Relaxed surfaces of Mo15Se19 (R-3c)

Miller indices refer to the conventional cell with roughly a = 9.5 Å, c = 58.8 Å. A slab's termination, or an adsorbate's site, needn't be the most stable one. Unless it was free, the lattice is the bulk crystal's, which may come from another functional.

A (10-14) slab with H added as an adsorbate (1 H, 30 Mo and 38 Se atoms), relaxed in r2SCAN with the first 38 atoms held:
69
Lattice="9.6474 0 0 0 22.6414 0 0 0 20.9354" pbc="T T F"
Se 6.375 1.137 5.939
Se 3.272 12.458 5.939
Se 1.729 5.805 6.659
Se 7.918 17.126 6.659
Mo 4.185 1.818 6.94
Mo 5.462 13.139 6.94
Se 6.318 10.58 6.973
Se 3.329 21.901 6.973
Se 4.737 4.246 7.057
Se 4.91 15.567 7.057
Se 8.371 4.018 7.321
Se 1.277 15.339 7.321
Mo 9.083 6.467 7.438
Mo 0.565 17.788 7.438
Se 9.628 8.905 7.59
Se 0.019 20.226 7.59
Se 1.857 2.273 7.927
Se 3.517 8.705 7.921
Se 7.79 13.594 7.927
Se 6.13 20.026 7.921
Mo 4.027 11.193 8.038
Mo 5.62 22.513 8.038
Mo 6.347 2.503 8.138
Mo 3.301 13.823 8.138
Se 6.694 6.911 8.349
Se 2.953 18.231 8.349
Mo 0.937 4.607 8.751
Mo 1.519 7.263 8.803
Mo 8.711 15.928 8.751
Mo 8.129 18.583 8.803
Mo 3.299 0.538 9.218
Se 7.818 0.538 9.218
Mo 3.992 3.173 9.203
Mo 5.656 9.224 9.232
Se 1.829 11.859 9.218
Mo 6.348 11.859 9.218
Mo 5.656 14.494 9.203
Mo 3.992 20.544 9.232
Mo 8.13 5.201 9.646
Mo 1.521 16.455 9.634
Mo 8.722 7.799 9.702
Mo 0.939 19.111 9.684
H 0.881 2.99 10.055
Se 2.949 5.486 10.101
Se 6.695 16.808 10.087
Mo 3.322 9.909 10.283
Mo 6.348 21.215 10.295
Mo 5.618 1.22 10.39
Mo 4.032 12.528 10.397
Se 6.109 3.72 10.502
Se 7.778 10.129 10.528
Se 3.518 15.017 10.513
Se 1.858 21.443 10.51
Se 9.629 14.813 10.845
Mo 0.617 6.046 10.987
Mo 9.084 17.251 10.996
Se 9.562 3.593 11.092
Se 1.227 8.478 11.116
Se 8.375 19.702 11.112
Se 4.924 8.156 11.387
Se 4.743 19.473 11.381
Se 3.328 1.818 11.466
Mo 5.46 10.581 11.513
Se 6.324 13.143 11.46
Mo 4.188 21.9 11.491
Se 7.944 6.572 11.821
Se 1.731 17.915 11.775
Se 3.275 11.261 12.502
Se 6.379 22.586 12.487

A (10-14) slab with OH added as an adsorbate (1 H, 30 Mo, 1 O and 38 Se atoms), relaxed in r2SCAN with the first 38 atoms held:
70
Lattice="9.6474 0 0 0 22.6414 0 0 0 20.9354" pbc="T T F"
Se 6.375 1.137 5.939
Se 3.272 12.458 5.939
Se 1.729 5.805 6.659
Se 7.918 17.126 6.659
Mo 4.185 1.818 6.94
Mo 5.462 13.139 6.94
Se 6.318 10.58 6.973
Se 3.329 21.901 6.973
Se 4.737 4.246 7.057
Se 4.91 15.567 7.057
Se 8.371 4.018 7.321
Se 1.277 15.339 7.321
Mo 9.083 6.467 7.438
Mo 0.565 17.788 7.438
Se 9.628 8.905 7.59
Se 0.019 20.226 7.59
Se 1.857 2.273 7.927
Se 3.517 8.705 7.921
Se 7.79 13.594 7.927
Se 6.13 20.026 7.921
Mo 4.027 11.193 8.038
Mo 5.62 22.513 8.038
Mo 6.347 2.503 8.138
Mo 3.301 13.823 8.138
Se 6.694 6.911 8.349
Se 2.953 18.231 8.349
Mo 0.937 4.607 8.751
Mo 1.519 7.263 8.803
Mo 8.711 15.928 8.751
Mo 8.129 18.583 8.803
Mo 3.299 0.538 9.218
Se 7.818 0.538 9.218
Mo 3.992 3.173 9.203
Mo 5.656 9.224 9.232
Se 1.829 11.859 9.218
Mo 6.348 11.859 9.218
Mo 5.656 14.494 9.203
Mo 3.992 20.544 9.232
Mo 1.516 16.469 9.634
Mo 8.138 5.131 9.651
Mo 8.656 7.823 9.694
Mo 0.936 19.118 9.684
Se 2.961 5.51 10.091
Se 6.694 16.809 10.095
Mo 3.36 9.944 10.308
Mo 6.344 21.219 10.296
Mo 5.618 1.206 10.394
Mo 4.038 12.554 10.4
Se 6.135 3.695 10.521
Se 3.52 15.035 10.505
Se 1.86 21.447 10.513
Se 7.702 10.124 10.556
Se 0.052 3.526 10.868
Se 9.625 14.822 10.85
Mo 0.577 5.983 10.974
Mo 9.08 17.261 10.994
Se 1.213 8.469 11.07
Se 8.375 19.71 11.111
Se 4.984 8.244 11.422
Se 6.393 13.113 11.448
Se 4.735 19.476 11.383
Se 3.327 1.821 11.46
Mo 4.188 21.903 11.501
Se 7.929 6.612 11.785
Se 1.726 17.921 11.78
Mo 5.411 10.676 11.859
Se 3.11 11.354 12.462
Se 6.376 22.583 12.497
O 5.818 10.628 13.72
H 5.162 10.504 14.414

A (10-14) slab (30 Mo and 38 Se atoms), relaxed in r2SCAN with the first 38 atoms held:
68
Lattice="9.6474 0 0 0 22.6414 0 0 0 20.9354" pbc="T T F"
Se 6.375 1.137 5.939
Se 3.272 12.458 5.939
Se 1.729 5.805 6.659
Se 7.918 17.126 6.659
Mo 4.185 1.818 6.94
Mo 5.462 13.139 6.94
Se 6.318 10.58 6.973
Se 3.329 21.901 6.973
Se 4.737 4.246 7.057
Se 4.91 15.567 7.057
Se 8.371 4.018 7.321
Se 1.277 15.339 7.321
Mo 9.083 6.467 7.438
Mo 0.565 17.788 7.438
Se 9.628 8.905 7.59
Se 0.019 20.226 7.59
Se 1.857 2.273 7.927
Se 3.517 8.705 7.921
Se 7.79 13.594 7.927
Se 6.13 20.026 7.921
Mo 4.027 11.193 8.038
Mo 5.62 22.513 8.038
Mo 6.347 2.503 8.138
Mo 3.301 13.823 8.138
Se 6.694 6.911 8.349
Se 2.953 18.231 8.349
Mo 0.937 4.607 8.751
Mo 1.519 7.263 8.803
Mo 8.711 15.928 8.751
Mo 8.129 18.583 8.803
Mo 3.299 0.538 9.218
Se 7.818 0.538 9.218
Mo 3.992 3.173 9.203
Mo 5.656 9.224 9.232
Se 1.829 11.859 9.218
Mo 6.348 11.859 9.218
Mo 5.656 14.494 9.203
Mo 3.992 20.544 9.232
Mo 8.127 5.135 9.633
Mo 1.52 16.456 9.633
Mo 8.709 7.79 9.684
Mo 0.938 19.111 9.684
Se 2.952 5.487 10.087
Se 6.695 16.808 10.087
Mo 3.3 9.895 10.296
Mo 6.348 21.213 10.297
Mo 5.619 1.205 10.396
Mo 4.03 12.525 10.395
Se 6.128 3.694 10.515
Se 7.788 10.123 10.51
Se 3.518 15.015 10.515
Se 1.857 21.444 10.51
Se 0.018 3.493 10.844
Se 9.628 14.813 10.844
Mo 0.564 5.932 10.995
Mo 9.084 17.251 10.996
Se 1.272 8.382 11.113
Se 8.374 19.701 11.113
Se 4.908 8.152 11.379
Se 4.74 19.471 11.379
Se 3.328 1.816 11.462
Mo 5.461 10.579 11.497
Se 6.32 13.139 11.461
Mo 4.185 21.898 11.495
Se 7.917 6.593 11.776
Se 1.73 17.915 11.776
Se 3.271 11.259 12.495
Se 6.376 22.579 12.494

A (10-14) slab (30 Mo and 38 Se atoms), relaxed in HSE06+D4 with the first 38 atoms held:
68
Lattice="9.6474 0 0 0 22.6414 0 0 0 20.9354" pbc="T T F"
Se 6.375 1.137 5.939
Se 3.272 12.458 5.939
Se 1.729 5.805 6.659
Se 7.918 17.126 6.659
Mo 4.185 1.818 6.94
Mo 5.462 13.139 6.94
Se 6.318 10.58 6.973
Se 3.329 21.901 6.973
Se 4.737 4.246 7.057
Se 4.91 15.567 7.057
Se 8.371 4.018 7.321
Se 1.277 15.339 7.321
Mo 9.083 6.467 7.438
Mo 0.565 17.788 7.438
Se 9.628 8.905 7.59
Se 0.019 20.226 7.59
Se 1.857 2.273 7.927
Se 3.517 8.705 7.921
Se 7.79 13.594 7.927
Se 6.13 20.026 7.921
Mo 4.027 11.193 8.038
Mo 5.62 22.513 8.038
Mo 6.347 2.503 8.138
Mo 3.301 13.823 8.138
Se 6.694 6.911 8.349
Se 2.953 18.231 8.349
Mo 0.937 4.607 8.751
Mo 1.519 7.263 8.803
Mo 8.711 15.928 8.751
Mo 8.129 18.583 8.803
Mo 3.299 0.538 9.218
Se 7.818 0.538 9.218
Mo 3.992 3.173 9.203
Mo 5.656 9.224 9.232
Se 1.829 11.859 9.218
Mo 6.348 11.859 9.218
Mo 5.656 14.494 9.203
Mo 3.992 20.544 9.232
Mo 8.112 5.066 9.602
Mo 1.535 16.387 9.602
Mo 8.734 7.765 9.651
Mo 0.913 19.085 9.651
Se 2.938 5.493 10.06
Se 6.709 16.814 10.06
Mo 3.321 9.897 10.256
Mo 6.327 21.218 10.256
Mo 5.627 1.198 10.374
Mo 4.021 12.518 10.374
Se 6.118 3.671 10.487
Se 7.79 10.103 10.461
Se 3.529 14.991 10.487
Se 1.857 21.423 10.461
Se 9.634 3.482 10.795
Se 0.014 14.803 10.795
Mo 0.558 5.935 10.934
Mo 9.09 17.255 10.934
Se 1.247 8.368 11.079
Se 8.4 19.689 11.079
Se 4.897 8.143 11.324
Se 4.75 19.464 11.324
Se 3.359 1.818 11.432
Mo 5.473 10.563 11.435
Se 6.288 13.139 11.432
Mo 4.174 21.883 11.435
Se 7.869 6.556 11.666
Se 1.779 17.877 11.666
Se 3.29 11.24 12.433
Se 6.358 22.561 12.433

A (10-14) slab with H added as an adsorbate (1 H, 30 Mo and 38 Se atoms), relaxed in HSE06+D4 with the first 38 atoms held:
69
Lattice="9.6474 0 0 0 22.6414 0 0 0 20.9354" pbc="T T F"
Se 6.375 1.137 5.939
Se 3.272 12.458 5.939
Se 1.729 5.805 6.659
Se 7.918 17.126 6.659
Mo 4.185 1.818 6.94
Mo 5.462 13.139 6.94
Se 6.318 10.58 6.973
Se 3.329 21.901 6.973
Se 4.737 4.246 7.057
Se 4.91 15.567 7.057
Se 8.371 4.018 7.321
Se 1.277 15.339 7.321
Mo 9.083 6.467 7.438
Mo 0.565 17.788 7.438
Se 9.628 8.905 7.59
Se 0.019 20.226 7.59
Se 1.857 2.273 7.927
Se 3.517 8.705 7.921
Se 7.79 13.594 7.927
Se 6.13 20.026 7.921
Mo 4.027 11.193 8.038
Mo 5.62 22.513 8.038
Mo 6.347 2.503 8.138
Mo 3.301 13.823 8.138
Se 6.694 6.911 8.349
Se 2.953 18.231 8.349
Mo 0.937 4.607 8.751
Mo 1.519 7.263 8.803
Mo 8.711 15.928 8.751
Mo 8.129 18.583 8.803
Mo 3.299 0.538 9.218
Se 7.818 0.538 9.218
Mo 3.992 3.173 9.203
Mo 5.656 9.224 9.232
Se 1.829 11.859 9.218
Mo 6.348 11.859 9.218
Mo 5.656 14.494 9.203
Mo 3.992 20.544 9.232
Mo 8.121 5.188 9.61
Mo 1.541 16.378 9.602
Mo 8.722 7.804 9.665
Mo 0.915 19.085 9.65
H 0.915 3.036 10.008
Se 2.926 5.505 10.082
Se 6.714 16.816 10.063
Mo 3.347 9.877 10.218
Mo 6.322 21.164 10.234
Mo 5.622 1.236 10.348
Mo 4.033 12.516 10.368
Se 6.102 3.706 10.478
Se 7.778 10.158 10.49
Se 3.534 14.983 10.491
Se 1.853 21.439 10.464
Se 0.018 14.807 10.797
Mo 0.586 6.068 10.92
Mo 9.089 17.265 10.923
Se 9.553 3.624 11.035
Se 1.151 8.517 11.057
Se 8.44 19.708 11.075
Se 3.366 1.805 11.441
Se 4.923 8.138 11.355
Se 6.292 13.144 11.429
Se 4.763 19.465 11.357
Mo 4.167 21.862 11.428
Mo 5.474 10.525 11.467
Se 7.853 6.622 11.691
Se 1.791 17.87 11.655
Se 3.292 11.207 12.42
Se 6.371 22.527 12.383

A (10-14) slab with OH added as an adsorbate (1 H, 30 Mo, 1 O and 38 Se atoms), relaxed in HSE06+D4 with the first 38 atoms held:
70
Lattice="9.6474 0 0 0 22.6414 0 0 0 20.9354" pbc="T T F"
Se 6.375 1.137 5.939
Se 3.272 12.458 5.939
Se 1.729 5.805 6.659
Se 7.918 17.126 6.659
Mo 4.185 1.818 6.94
Mo 5.462 13.139 6.94
Se 6.318 10.58 6.973
Se 3.329 21.901 6.973
Se 4.737 4.246 7.057
Se 4.91 15.567 7.057
Se 8.371 4.018 7.321
Se 1.277 15.339 7.321
Mo 9.083 6.467 7.438
Mo 0.565 17.788 7.438
Se 9.628 8.905 7.59
Se 0.019 20.226 7.59
Se 1.857 2.273 7.927
Se 3.517 8.705 7.921
Se 7.79 13.594 7.927
Se 6.13 20.026 7.921
Mo 4.027 11.193 8.038
Mo 5.62 22.513 8.038
Mo 6.347 2.503 8.138
Mo 3.301 13.823 8.138
Se 6.694 6.911 8.349
Se 2.953 18.231 8.349
Mo 0.937 4.607 8.751
Mo 1.519 7.263 8.803
Mo 8.711 15.928 8.751
Mo 8.129 18.583 8.803
Mo 3.299 0.538 9.218
Se 7.818 0.538 9.218
Mo 3.992 3.173 9.203
Mo 5.656 9.224 9.232
Se 1.829 11.859 9.218
Mo 6.348 11.859 9.218
Mo 5.656 14.494 9.203
Mo 3.992 20.544 9.232
Mo 8.137 5.077 9.641
Mo 1.526 16.414 9.609
Mo 8.652 7.818 9.659
Mo 0.914 19.102 9.652
Se 2.935 5.52 10.077
Se 6.711 16.819 10.071
Mo 3.372 9.948 10.263
Mo 6.324 21.226 10.253
Mo 5.622 1.202 10.361
Mo 4.044 12.542 10.372
Se 6.123 3.681 10.499
Se 7.667 10.132 10.531
Se 3.531 15.013 10.481
Se 1.87 21.433 10.472
Se 0.058 3.545 10.84
Se 0.008 14.818 10.799
Mo 0.564 6.025 10.905
Mo 9.09 17.278 10.931
Se 1.141 8.517 11.011
Se 8.41 19.713 11.072
Se 4.746 19.472 11.332
Se 3.357 1.825 11.429
Se 4.973 8.266 11.394
Se 6.38 13.101 11.428
Mo 4.19 21.892 11.446
Se 7.86 6.608 11.671
Se 1.786 17.899 11.666
Mo 5.384 10.693 11.855
Se 3.084 11.343 12.392
Se 6.373 22.572 12.433
O 5.705 10.659 13.71
H 5.046 10.563 14.4
